Relaxed structures from a DFT study of interstitial H near the interface of amorphous Al2O3 on amorphous InGaZnO4

They can include metastable forms and reference structures, such as a clean host or a free molecule. Learned potentials proposed many of the starting structures, and made any amorphous part.

A periodic cell (Al52Ga20HIn20O158Zn20, charge -1), relaxed in r2SCAN:
271
Lattice="11 0 0 0 11 0 0 0 25.6374" pbc="T T T"
O 7.591 9.478 0.246
Ga 8.317 3.754 0.328
O 0.293 9.91 0.262
In 2.584 3.942 0.502
Zn 6.934 0.247 0.653
Zn 3.571 0.519 0.664
O 5.74 7.19 0.762
Ga 5.705 5.293 1.107
O 8.974 5.326 1.139
In 3.582 7.491 1.104
In 9.423 9.075 1.08
O 5.853 3.216 1.196
In 10.951 6.131 1.188
O 1.384 7.706 1.175
O 3.848 5.37 1.338
O 3.097 2.188 1.628
O 9.106 2.655 1.613
O 3.365 9.787 1.579
Zn 0.008 2.879 1.651
O 0.432 0.959 1.756
Zn 1.49 9.631 1.86
O 0.939 4.464 2.202
O 5.838 0.268 2.339
O 8.832 10.583 2.487
Ga 5.825 2.096 2.587
O 9.668 7.538 2.577
O 6.394 5.514 2.907
Zn 8.46 5.81 3
Ga 10.403 0.283 3.109
O 4.271 7.666 3.125
Ga 2.861 2 3.42
Zn 8.869 2.852 3.513
O 0.437 9.715 3.527
In 4.306 9.845 3.466
O 7.185 2.052 3.833
O 1.067 6.692 3.781
O 4.608 2.644 3.905
Zn 4.984 4.655 4.006
Ga 1.348 4.838 3.996
Ga 10.768 7.979 4.01
O 2.937 0.321 4.09
In 7.401 10.89 4.132
O 9.353 4.519 4.279
In 6.03 7.282 4.3
O 1.648 2.958 4.361
Zn 2.885 7.097 4.357
O 6.059 9.346 4.427
O 10.113 1.443 4.506
O 3.205 5.148 4.604
O 7.934 6.848 5.002
Zn 1.665 10.225 5.048
O 2.988 8.835 5.175
Ga 5.693 2.366 5.537
O 8.786 10.015 5.471
O 6.159 4.175 5.563
Zn 0.133 2.879 5.672
O 10.671 8.091 5.825
O 6.576 0.836 5.943
O 0.836 4.816 5.906
In 8.261 4.938 5.976
O 5.055 6.79 6.13
In 2.785 3.965 6.399
In 9.761 0.495 6.506
O 4.131 2.261 6.623
In 8.665 8.193 6.596
Zn 0.266 6.435 6.736
O 0.795 10.697 6.704
In 3.907 8.284 6.976
O 9.725 2.575 7.054
O 1.495 2.437 7.191
Zn 2.727 0.838 7.273
Zn 5.63 5.343 7.379
O 9.39 6.242 7.389
O 4.16 10.36 7.425
O 1.739 7.547 7.566
O 7.017 8.755 7.747
In 6.316 10.781 7.688
O 7.425 4.385 7.812
Ga 0.767 9.164 7.772
O 3.978 4.461 8.047
O 8.407 0.372 8.148
In 8.08 2.515 8.527
Ga 4.394 2.658 8.588
O 10.093 8.978 8.599
O 6.068 1.849 8.66
In 0.245 2.94 8.815
Zn 8.551 5.452 9.039
O 4.24 8.227 9.059
O 3.331 1.126 9.221
O 1.956 9.652 9.16
O 5.921 6.049 9.271
Ga 3.88 10.104 9.415
O 10.952 1.018 9.547
Zn 2.201 7.538 9.515
In 6.346 8.089 9.618
O 9.454 3.76 9.667
O 5.794 10.319 9.819
O 1.658 3.895 9.979
In 9.316 10.9 9.998
Ga 9.936 7.88 10.133
O 8.284 7.003 10.22
Zn 1.542 0.219 10.261
Ga 4.632 5.282 10.308
O 4.521 3.42 10.395
O 0.435 6.901 10.386
Zn 6.112 1.222 10.546
O 8.056 1.505 10.592
O 3.143 6.412 10.773
Ga 2.85 2.967 11.131
O 9.48 9.308 11.285
O 3.535 9.495 11.421
H 0.982 9.899 11.432
In 1.14 5.272 11.573
O 2.146 1.391 11.66
In 9.175 2.829 11.747
Ga 4.215 7.558 11.901
O 5.364 5.946 12.01
Zn 7.484 6.279 11.983
O 5.909 8.461 12.003
O 5.224 1.216 12.226
O 10.973 3.587 12.304
Zn 5.09 10.314 12.337
O 8.132 4.55 12.397
O 2.792 4.192 12.505
Ga 1.939 9.293 12.617
O 10.116 1 12.756
Ga 0.926 1.29 12.993
Ga 9.681 8.963 13.101
Zn 4.357 4.786 13.347
O 8.271 7.709 13.275
O 0.414 8.296 13.34
O 3.159 7.857 13.375
O 0.536 5.617 13.6
Ga 5.954 2.02 13.666
O 7.81 2.183 13.737
Ga 6.677 8.443 13.792
O 1.688 10.735 13.791
O 5.887 3.821 13.979
O 6.311 10.228 14.045
Al 0.086 3.983 14.097
Al 7.755 4.07 14.054
O 0.957 2.439 14.381
Al 0.597 7.028 14.565
O 9.51 9.954 14.63
In 9.358 1.097 14.785
O 9.436 3.798 14.848
O 7.445 5.594 15.029
O 4.099 5.752 15.152
Al 3.587 7.564 15.151
O 5.698 7.639 15.201
O 5.358 1.475 15.38
O 3.269 9.337 15.502
Al 1.91 10.464 15.497
O 1.976 6.822 15.595
O 10.216 7.269 15.621
Al 6.282 10.98 15.645
O 3.083 3.426 15.825
Al 5.783 5.762 15.785
O 0.691 4.284 16.02
Al 2.444 5.098 16.034
Al 8.635 6.531 16.022
Al 1.436 2.514 16.116
Al 9.852 9.001 16.118
O 7.894 0.381 16.226
O 2.248 0.945 16.338
O 8.171 8.275 16.341
Al 4.612 2.79 16.413
O 0.529 9.695 16.356
O 10.532 1.9 16.519
Al 9.804 3.604 16.678
O 5.711 4.176 16.742
O 5.637 9.812 16.772
Al 6.506 8.24 16.981
Al 3.989 9.371 17.12
O 8.051 2.887 17.238
O 8.947 5.195 17.172
O 4.04 7.629 17.258
O 6.662 6.411 17.355
Al 7.261 4.428 17.597
Al 7.921 1.231 17.776
O 2.521 5.296 17.808
O 4.3 1.989 17.94
O 2.823 10.215 17.998
O 1.562 2.615 18.058
Al 1.055 9.638 18.093
Al 2.666 1.067 18.205
Al 2.826 6.945 18.369
O 10.326 3.549 18.494
O 1.397 7.968 18.509
O 10.199 9.138 18.508
O 6.489 0.622 18.605
Al 1.2 4.351 18.648
Al 10.883 1.822 18.654
O 6.799 8.54 18.719
O 0.855 0.25 18.846
O 9.301 0.847 18.801
O 0.141 5.768 18.908
Al 9.468 5.084 19.21
Al 7.23 6.837 19.17
Al 10.734 7.471 19.248
O 7.484 4.805 19.319
O 8.976 6.877 19.317
Al 5.129 1.596 19.497
Al 6.349 10.074 19.651
Al 9.437 10.295 19.659
O 4.682 9.361 19.873
O 3.367 0.99 19.955
O 3.474 6.77 19.988
O 1.921 4.258 20.345
O 5.967 6.442 20.358
O 0.449 1.951 20.459
O 6 2.892 20.463
O 7.93 10.079 20.498
Al 0.948 0.221 20.734
Al 6.168 4.693 20.809
O 5.66 0.449 20.878
O 9.765 4.748 20.943
Al 4.894 7.836 20.854
O 2.066 9.791 20.872
Al 3.765 10.504 20.918
O 0.13 7.527 20.984
Al 2.955 5.516 21.09
O 10.405 10.402 21.092
Al 1.316 3.026 21.485
O 4.388 4.634 21.686
Al 6.613 1.716 21.828
Al 0.038 5.83 21.802
Al 1.685 8.191 21.799
O 6.215 8.603 21.863
O 3.567 8.181 22.092
O 1.786 6.271 22.173
Al 7.578 9.598 22.169
O 8.284 2.371 22.262
O 7.205 4.896 22.328
Al 8.894 4.223 22.41
O 0.997 0.485 22.545
O 2.7 2.48 22.525
O 0.408 3.969 22.64
O 3.9 10.942 22.743
Al 4.154 3.402 22.938
Al 10.604 10.244 22.886
O 7.018 0.122 23.044
O 9.076 9.091 23.019
O 5.637 2.456 23.139
O 9.782 5.971 23.092
Al 2.488 0.853 23.297
O 0.772 8.869 23.298
Al 4.16 7.91 23.696
Al 5.369 10.801 23.746
Al 6.596 5.776 23.753
O 5.029 6.431 23.767
Al 9.273 7.48 23.794
Al 8.697 1.711 23.878
O 10.006 0.537 24.206
O 9.322 3.554 24.232
Al 0.112 3.922 24.341
O 7.601 7.158 24.282
O 5.304 9.147 24.402
O 4.069 3.486 24.705
O 2.816 8.017 24.809
O 2.163 0.522 24.959
Al 5.726 2.659 25.032
Al 1.048 8.389 25.036
O 6.713 4.601 25.129
O 5.206 0.827 25.215
O 7.513 1.958 25.198
O 0.995 5.14 25.233
O 10.278 7.659 25.255
Al 6.55 8.216 25.26
O 0.605 2.568 25.357
Al 0.46 0.736 25.511

A periodic cell (Al52Ga20HIn20O158Zn20, charge -1), relaxed in r2SCAN:
271
Lattice="11 0 0 0 11 0 0 0 25.6374" pbc="T T T"
O 7.589 9.473 0.209
O 0.299 9.911 0.231
Ga 8.319 3.752 0.307
In 2.584 3.938 0.48
Zn 6.958 0.242 0.67
Zn 3.573 0.532 0.675
O 5.734 7.18 0.667
In 9.428 9.083 1.037
Ga 5.704 5.288 1.073
O 8.982 5.325 1.101
In 3.597 7.504 1.06
O 1.407 7.712 1.121
O 5.849 3.212 1.169
In 10.965 6.136 1.169
O 3.849 5.379 1.292
O 3.09 2.194 1.63
O 9.104 2.655 1.591
Zn 0.006 2.881 1.63
O 3.365 9.794 1.572
O 0.421 0.96 1.731
Zn 1.488 9.636 1.831
O 0.948 4.457 2.166
O 5.828 0.271 2.33
O 8.812 10.592 2.441
O 9.655 7.538 2.518
Ga 5.819 2.102 2.571
O 6.397 5.524 2.861
Zn 8.456 5.808 2.965
Ga 10.383 0.288 3.081
O 4.306 7.675 3.07
Ga 2.846 2.009 3.426
Zn 8.877 2.861 3.497
O 0.414 9.713 3.478
In 4.287 9.856 3.472
O 1.056 6.693 3.676
O 7.194 2.06 3.794
O 4.603 2.653 3.883
Zn 4.994 4.668 3.978
Ga 1.339 4.849 3.964
Ga 10.749 7.966 3.952
O 2.907 0.332 4.115
In 7.391 10.905 4.11
O 9.374 4.533 4.249
Zn 2.882 7.086 4.245
O 1.624 2.98 4.347
In 6.037 7.294 4.279
O 6.049 9.358 4.424
O 10.118 1.45 4.478
O 3.204 5.157 4.551
O 7.939 6.856 4.965
Zn 1.614 10.172 5.024
O 2.957 8.806 5.09
Ga 5.674 2.399 5.524
O 6.174 4.192 5.521
O 8.778 10.057 5.46
Zn 0.119 2.944 5.659
O 10.651 8.101 5.746
O 6.542 0.857 5.897
O 0.851 4.902 5.882
In 8.29 4.954 5.958
O 5.037 6.786 6.09
In 2.78 4.039 6.394
In 9.774 0.538 6.489
O 4.108 2.317 6.589
In 8.671 8.219 6.566
Zn 0.282 6.523 6.737
O 0.829 10.733 6.703
In 3.86 8.265 6.907
O 9.686 2.636 6.996
Zn 2.71 0.916 7.096
O 1.469 2.523 7.172
O 4.112 10.372 7.259
Zn 5.64 5.372 7.362
O 9.4 6.28 7.368
O 1.721 7.675 7.592
In 6.344 10.775 7.616
O 7.011 8.752 7.719
O 7.415 4.429 7.78
Ga 0.801 9.294 7.894
O 3.989 4.491 8.035
O 8.408 0.397 8.108
In 8.061 2.551 8.498
O 6.047 1.873 8.628
Ga 4.371 2.689 8.599
O 10.089 9.042 8.579
In 0.213 3.041 8.803
Zn 8.52 5.515 9.021
O 4.175 8.299 8.994
O 3.314 1.118 9.086
O 5.911 6.083 9.245
Ga 3.868 10.188 9.178
O 1.938 9.743 9.342
O 10.971 1.055 9.407
O 9.413 3.82 9.637
Zn 2.228 7.595 9.569
In 6.285 8.121 9.614
O 5.722 10.319 9.697
O 1.609 3.938 10.008
In 9.364 10.94 9.967
Zn 1.656 0.515 10.11
Ga 9.939 7.924 10.114
O 8.28 7.085 10.187
Ga 4.636 5.277 10.293
O 0.43 6.933 10.34
O 4.424 3.417 10.4
Zn 6.154 1.161 10.492
O 8.093 1.524 10.506
O 3.19 6.426 10.716
Ga 2.774 3.092 11.265
O 9.772 9.391 11.277
In 0.996 5.349 11.602
O 2.104 1.444 11.681
In 9.094 2.861 11.752
O 3.392 9.327 11.802
O 5.91 8.393 11.937
O 5.382 5.845 11.989
Zn 7.464 6.318 11.953
Ga 4.217 7.454 11.961
O 5.432 1.024 12.167
O 10.908 3.616 12.279
O 8.145 4.617 12.398
Zn 5.026 10.236 12.415
O 2.632 4.395 12.532
O 10.043 1.063 12.737
Ga 0.873 1.251 13.028
Ga 9.795 8.981 13.095
H 4.188 2.799 13.23
O 8.324 7.782 13.167
Ga 2.288 9.082 13.301
Zn 4.263 4.796 13.402
O 0.524 8.274 13.429
O 3.252 7.347 13.494
Ga 5.648 2.223 13.595
O 7.597 2.286 13.637
O 0.337 5.637 13.65
Ga 6.718 8.396 13.789
O 1.526 10.735 13.854
Al 0.049 3.96 14.081
Al 7.788 4.117 14.059
O 6.24 10.121 14.087
O 5.957 4.159 14.241
O 0.984 2.474 14.343
O 9.486 10.003 14.573
In 9.17 1.168 14.715
Al 0.57 6.98 14.679
O 9.42 3.608 14.848
O 7.654 5.634 15.072
O 3.093 9.217 15.103
O 5.75 7.522 15.19
O 4.088 5.681 15.345
Al 3.637 7.477 15.309
O 5.338 1.503 15.365
Al 5.866 5.497 15.563
Al 1.925 10.447 15.594
Al 6.169 10.96 15.63
O 1.948 6.76 15.713
O 10.197 7.302 15.718
O 3.071 3.388 15.864
O 0.659 4.256 16.04
Al 9.809 9.05 16.047
Al 1.416 2.503 16.089
Al 2.459 5.044 16.077
O 7.809 0.376 16.191
Al 8.629 6.563 16.212
O 2.258 0.975 16.309
Al 4.61 2.766 16.436
O 8.158 8.351 16.359
O 0.465 9.706 16.369
O 10.565 1.863 16.549
Al 9.832 3.552 16.696
O 5.734 4.123 16.836
O 5.532 9.754 16.765
Al 6.476 8.181 16.896
O 9.013 5.137 17.241
O 8.081 2.845 17.271
O 3.981 7.663 17.286
O 6.816 6.381 17.353
Al 7.29 4.392 17.619
O 2.747 10.166 17.745
Al 7.897 1.178 17.767
Al 4.207 9.315 17.836
O 4.307 1.918 17.94
O 2.509 5.215 17.852
Al 2.649 1.044 18.146
O 1.574 2.579 18.068
Al 1 9.591 18.071
Al 2.748 6.875 18.323
O 10.362 3.517 18.527
O 6.496 0.533 18.646
Al 10.896 1.779 18.591
O 1.389 7.951 18.554
O 10.21 9.106 18.577
Al 1.175 4.293 18.665
O 6.709 8.49 18.7
O 0.871 0.205 18.837
O 9.314 0.82 18.759
O 0.159 5.749 18.96
Al 7.23 6.801 19.143
Al 9.483 5.047 19.207
O 8.97 6.85 19.325
Al 10.72 7.451 19.279
O 7.493 4.748 19.352
Al 5.129 1.515 19.476
O 4.56 9.354 19.638
Al 9.492 10.314 19.654
Al 6.391 9.972 19.769
O 3.343 0.9 19.91
O 3.478 6.738 19.937
O 5.971 6.395 20.347
O 0.459 1.921 20.445
O 1.923 4.226 20.353
O 6.002 2.804 20.46
O 8.001 10.148 20.498
Al 0.98 0.212 20.715
Al 4.861 7.769 20.725
Al 6.186 4.63 20.773
O 5.587 0.353 20.883
O 9.776 4.715 20.948
O 2.071 9.764 20.862
Al 3.763 10.474 20.942
O 0.11 7.501 21.017
Al 2.973 5.476 21.053
O 10.443 10.393 21.096
Al 1.32 2.99 21.475
O 6.206 8.772 21.477
O 4.404 4.584 21.643
Al 6.613 1.658 21.812
Al 0.066 5.789 21.794
Al 1.675 8.176 21.771
O 3.626 8.23 22.002
O 1.836 6.28 22.142
Al 7.604 9.608 22.129
O 8.28 2.337 22.25
O 7.205 4.852 22.305
Al 8.887 4.187 22.387
O 1.013 0.476 22.542
O 2.715 2.453 22.506
O 0.455 3.971 22.632
O 3.884 10.922 22.76
Al 4.165 3.37 22.91
Al 10.622 10.244 22.872
O 7.01 0.097 23.009
O 9.072 9.075 22.993
O 5.63 2.394 23.127
O 9.813 5.936 23.097
Al 2.489 0.851 23.306
O 0.781 8.861 23.278
O 5.044 6.435 23.634
Al 4.164 7.904 23.626
Al 6.597 5.751 23.711
Al 5.369 10.82 23.735
Al 9.298 7.459 23.758
Al 8.714 1.714 23.869
O 10.011 0.528 24.194
O 9.328 3.538 24.205
O 7.601 7.155 24.194
Al 0.114 3.94 24.322
O 5.374 9.117 24.254
O 4.079 3.475 24.679
O 2.845 8.041 24.756
O 2.168 0.533 24.968
Al 5.728 2.636 25.018
Al 1.062 8.39 25.008
O 6.714 4.599 25.1
O 5.213 0.803 25.221
O 7.516 1.946 25.18
O 1.007 5.153 25.21
O 10.283 7.66 25.227
Al 6.574 8.21 25.197
O 0.606 2.578 25.334
Al 0.461 0.743 25.496

A periodic cell (Al52Ga20HIn20O158Zn20, charge -1), relaxed in r2SCAN:
271
Lattice="11 0 0 0 11 0 0 0 25.6374" pbc="T T T"
O 7.58 9.446 0.231
O 0.3 9.896 0.218
Ga 8.314 3.757 0.304
In 2.568 3.926 0.47
Zn 6.938 0.222 0.659
Zn 3.558 0.537 0.706
O 5.707 7.154 0.689
In 9.434 9.059 1.044
Ga 5.677 5.25 1.074
O 8.934 5.341 1.109
In 10.929 6.122 1.137
In 3.55 7.475 1.121
O 1.375 7.698 1.119
O 5.809 3.182 1.161
O 3.826 5.359 1.285
O 9.153 2.66 1.534
O 3.047 2.2 1.646
O 3.372 9.782 1.572
O 0.429 0.946 1.714
Zn 0.053 2.876 1.652
Zn 1.498 9.627 1.825
O 0.942 4.5 2.174
O 5.812 0.241 2.323
O 9.737 7.514 2.525
O 8.85 10.544 2.451
Ga 5.825 2.079 2.573
O 6.381 5.454 2.846
Zn 8.502 5.797 3.012
Ga 10.423 0.248 3.074
O 4.247 7.679 3.115
Zn 8.894 2.853 3.436
Ga 2.82 2.026 3.453
O 0.495 9.72 3.512
In 4.299 9.855 3.477
O 7.249 2.01 3.714
O 1.255 6.799 3.736
O 4.604 2.619 3.882
Ga 1.442 4.938 3.933
Ga 10.856 7.959 3.94
Zn 5.025 4.618 4.024
O 2.903 0.33 4.093
In 6.055 7.24 4.14
In 7.383 10.895 4.091
O 9.427 4.492 4.239
O 10.179 1.476 4.399
O 1.634 3.048 4.374
O 6.077 9.301 4.409
O 3.264 5.157 4.594
Zn 3.023 7.125 4.585
O 7.934 6.755 4.864
Zn 1.708 10.141 5.09
O 3.161 8.9 5.308
O 8.761 10.118 5.473
Ga 5.551 2.342 5.57
Zn 10.964 3.205 5.576
O 6.181 4.092 5.555
O 10.605 8.133 5.716
O 6.436 0.807 5.838
O 0.858 5.025 5.837
In 8.28 4.792 5.981
O 5.061 6.761 5.997
In 9.793 0.698 6.356
In 2.695 4.077 6.42
In 8.576 8.196 6.395
O 3.963 2.32 6.583
O 9.37 2.866 6.705
O 0.83 10.793 6.718
Zn 0.21 6.573 6.77
In 4.556 8.54 6.903
O 1.207 2.641 7.149
Zn 2.479 1.05 7.154
O 9.301 6.313 7.297
Zn 5.612 5.412 7.356
O 4.318 10.574 7.443
O 6.784 8.722 7.47
O 1.554 7.677 7.675
In 6.515 10.873 7.681
O 7.324 4.497 7.865
Ga 0.737 9.315 7.899
O 8.525 0.608 7.981
O 3.981 4.51 8.006
In 8.033 2.638 8.508
Ga 4.35 2.711 8.582
O 10.036 9.096 8.645
O 6.002 1.81 8.663
O 3.033 1.387 9.04
In 0.269 3.074 8.954
Zn 8.524 5.591 8.985
O 4.295 8.483 9.061
O 5.891 6.223 9.233
Ga 3.743 10.327 9.221
O 1.896 9.836 9.317
Zn 2.315 7.589 9.457
O 9.45 3.89 9.575
O 10.784 1.159 9.669
In 6.429 8.209 9.671
O 7.023 10.224 9.804
In 9.119 10.86 9.915
O 1.746 3.985 10.024
Zn 1.493 0.523 10.188
O 8.354 7.091 10.237
Ga 10.028 7.958 10.173
Ga 4.723 5.333 10.326
O 4.548 3.471 10.374
O 0.519 6.973 10.427
H 4.663 10.872 10.376
O 8.037 1.653 10.527
Zn 6.186 1.033 10.567
O 3.228 6.471 10.726
Ga 2.899 3.027 11.182
O 9.848 9.424 11.336
In 1.28 5.411 11.617
O 2.162 1.431 11.725
In 9.206 2.865 11.671
O 3.277 9.351 11.912
O 5.466 5.973 11.998
Zn 7.542 6.28 11.972
Ga 4.194 7.565 11.969
O 5.814 8.566 11.981
O 10.973 3.732 12.145
O 5.256 1.241 12.253
O 8.172 4.551 12.417
O 2.868 4.265 12.527
Zn 4.855 10.379 12.467
O 10.131 1.183 12.847
Ga 0.963 1.296 13.106
Ga 9.775 8.937 13.099
O 8.26 7.775 13.196
Zn 4.369 4.963 13.415
Ga 2.211 9.08 13.372
O 3.266 7.288 13.522
O 0.509 8.236 13.49
Ga 5.932 2.08 13.7
O 0.632 5.574 13.706
Ga 6.642 8.469 13.738
O 7.779 2.215 13.829
Al 0.008 3.973 13.898
O 5.882 3.892 14.025
O 1.491 10.757 13.956
Al 7.781 4.076 14.068
O 6.206 10.214 14.085
O 1.028 2.623 14.36
O 9.477 9.931 14.595
Al 0.632 6.943 14.717
In 9.294 1.065 14.809
O 9.496 3.849 14.851
O 7.491 5.583 15.054
O 3.081 9.209 15.116
O 5.732 7.613 15.219
Al 3.657 7.494 15.329
O 5.318 1.473 15.388
O 4.14 5.69 15.382
O 10.193 7.216 15.67
Al 1.937 10.433 15.684
Al 6.175 10.946 15.681
Al 5.847 5.665 15.82
O 1.984 6.764 15.79
O 3.075 3.399 15.876
Al 1.404 2.529 16.123
Al 2.497 5.052 16.138
Al 8.619 6.492 16.116
Al 9.818 8.972 16.056
O 7.823 0.285 16.238
O 2.249 1 16.322
O 10.543 1.868 16.448
Al 4.598 2.756 16.441
O 0.71 4.262 16.415
O 8.179 8.261 16.38
O 0.45 9.663 16.4
Al 9.858 3.572 16.684
O 5.756 4.09 16.796
O 5.517 9.766 16.805
Al 6.495 8.225 16.925
O 8.081 2.773 17.23
O 8.922 5.115 17.222
O 3.985 7.672 17.309
O 6.674 6.395 17.355
Al 7.293 4.276 17.636
O 2.719 10.155 17.707
Al 7.907 1.127 17.788
O 4.3 1.915 17.949
O 2.61 5.216 17.906
Al 4.191 9.317 17.866
O 1.539 2.529 18.124
Al 0.972 9.567 18.109
Al 2.633 1.04 18.169
Al 2.759 6.886 18.351
O 10.284 3.471 18.539
Al 1.129 4.314 18.5
O 1.381 7.935 18.577
O 10.187 9.072 18.596
O 6.492 0.519 18.663
Al 10.891 1.779 18.712
O 6.735 8.496 18.715
O 9.328 0.791 18.775
O 0.86 0.178 18.873
O 0.098 5.74 18.855
Al 7.197 6.781 19.142
Al 9.456 5.024 19.219
O 7.455 4.716 19.34
O 8.931 6.816 19.345
Al 10.692 7.416 19.28
Al 5.121 1.493 19.488
O 4.553 9.338 19.649
Al 9.483 10.283 19.681
Al 6.384 9.955 19.801
O 3.342 0.865 19.908
O 3.46 6.759 19.972
O 1.841 4.255 20.306
O 5.949 6.377 20.348
O 0.43 1.883 20.502
O 5.992 2.782 20.462
O 7.992 10.159 20.528
Al 0.972 0.171 20.755
Al 6.152 4.608 20.78
Al 4.848 7.75 20.762
O 5.574 0.333 20.894
O 9.769 4.693 20.948
O 2.067 9.731 20.863
Al 2.937 5.453 21.028
O 0.114 7.445 21.006
Al 3.755 10.447 20.966
O 10.438 10.348 21.117
Al 1.308 3.013 21.448
O 6.207 8.756 21.474
O 4.37 4.554 21.611
Al 6.599 1.637 21.828
Al 0.068 5.755 21.815
Al 1.673 8.143 21.78
O 3.626 8.242 22.032
O 1.842 6.26 22.161
Al 7.591 9.597 22.153
O 8.266 2.318 22.256
O 7.185 4.837 22.299
Al 8.868 4.176 22.388
O 2.693 2.441 22.478
O 1.013 0.422 22.569
O 0.454 3.972 22.631
O 3.873 10.919 22.77
Al 4.143 3.357 22.9
Al 10.613 10.212 22.899
O 6.983 0.078 23.024
O 9.056 9.055 23.008
O 5.613 2.391 23.123
O 9.786 5.918 23.091
Al 2.481 0.851 23.317
O 0.767 8.818 23.278
O 5.024 6.402 23.61
Al 6.58 5.729 23.714
Al 4.149 7.874 23.655
Al 9.273 7.436 23.765
Al 5.347 10.792 23.755
Al 8.708 1.706 23.881
O 10 0.515 24.197
O 9.319 3.527 24.197
O 7.577 7.133 24.204
Al 0.105 3.919 24.32
O 5.368 9.088 24.265
O 4.053 3.456 24.666
O 2.836 8.012 24.78
O 2.172 0.532 24.978
Al 5.711 2.621 25.015
Al 1.057 8.367 25.012
O 6.695 4.572 25.094
O 5.194 0.79 25.225
O 7.5 1.93 25.18
O 0.986 5.143 25.196
O 10.263 7.645 25.222
Al 6.559 8.185 25.227
O 0.614 2.568 25.326
Al 0.46 0.732 25.498
